Relaxed structures: Fm-3m Pb(111) on P-6m2 InSe(0001)

4 cells of Pb(111) on 3 of InSe(0001), with [1-10] along [1-100]; the film is strained by −0.6% and −0.6% in the plane and +0.9% along its normal. The learned potential PET-MAD placed the film on the substrate, for up to three pairs of terminations. DFT then relaxed up to 6 Å on each side of the interface, with the rest of the substrate held and the rest of the film rigid, and the same atoms of each slab alone.

The interface (In24Pb20Se24), relaxed in r2SCAN+rVV10:
68
Lattice="0 6.9732 0 -6.039 -3.4866 0 0 0 60.48" pbc="T T F"
Se -6.034 -3.48 7.564
Se -4.021 0.007 7.564
Se -2.008 3.493 7.564
In -6.034 -1.156 8.836
In -2.008 -1.156 8.836
In -4.021 2.331 8.836
In -2.013 -1.162 11.626
In -4.026 2.324 11.626
In 0 2.324 11.626
Se -4.026 0 12.893
Se 0 0 12.893
Se -2.013 3.487 12.893
Se -4.026 -2.324 16.015
Se -2.013 1.162 16.015
Se 0 4.649 16.015
In -4.026 0 17.283
In 0 0 17.283
In -2.013 3.487 17.283
In -4.026 0 20.071
In 0 0 20.071
In -2.013 3.487 20.071
Se -4.026 -2.324 21.339
Se -2.013 1.162 21.339
Se 0 4.649 21.339
Se -4.026 0 24.46
Se 0 0 24.46
Se -2.013 3.487 24.46
In -2.013 -1.162 25.728
In -4.026 2.324 25.728
In 0 2.324 25.728
In -2.013 -1.162 28.516
In -4.026 2.324 28.516
In 0 2.324 28.516
Se -4.026 0 29.784
Se 0 0 29.784
Se -2.013 3.487 29.784
Se -4.026 -2.324 32.905
Se -2.013 1.162 32.905
Se 0 4.649 32.905
In -4.026 0 34.163
In 0 0 34.163
In -2.013 3.486 34.163
In -4.019 -0.001 36.956
In -6.03 3.482 36.956
In -2.002 3.478 36.956
Se -4.016 4.646 38.248
Se -6.033 1.159 38.254
Se -2.004 1.155 38.255
Pb -4.971 -2.859 41.516
Pb -1.933 -1.109 41.489
Pb -4.926 0.624 41.517
Pb -1.93 2.401 41.518
Pb -3.931 -1.118 44.232
Pb -0.932 0.634 44.232
Pb -0.912 4.123 44.227
Pb -3.946 2.381 44.251
Pb -5.914 -1.054 47.077
Pb -2.895 0.689 47.077
Pb -5.914 2.432 47.077
Pb -2.895 4.176 47.077
Pb -4.911 -2.798 50.021
Pb -1.891 -1.055 50.021
Pb -4.911 0.688 50.021
Pb -1.891 2.432 50.021
Pb -3.898 -1.057 52.802
Pb -0.878 0.687 52.802
Pb -3.898 2.43 52.802
Pb -0.878 4.173 52.802

The strained slab of Fm-3m Pb(111) alone (Pb20), relaxed in r2SCAN+rVV10:
20
Lattice="0 6.9732 0 -6.039 -3.4866 0 0 0 25.6" pbc="T T F"
Pb -4.907 0.634 7.19
Pb -1.888 2.378 7.19
Pb -4.907 4.121 7.19
Pb -1.888 5.864 7.19
Pb -3.902 -1.113 9.895
Pb -0.883 0.63 9.895
Pb -3.902 2.373 9.895
Pb -0.883 4.117 9.895
Pb -5.894 -1.087 12.794
Pb -2.875 0.657 12.794
Pb -5.894 2.4 12.794
Pb -2.875 4.143 12.794
Pb -4.891 0.656 15.738
Pb -1.872 2.399 15.738
Pb -4.891 4.143 15.738
Pb -1.872 5.886 15.738
Pb -3.878 -1.089 18.52
Pb -0.858 0.654 18.52
Pb -3.878 2.398 18.52
Pb -0.858 4.141 18.52
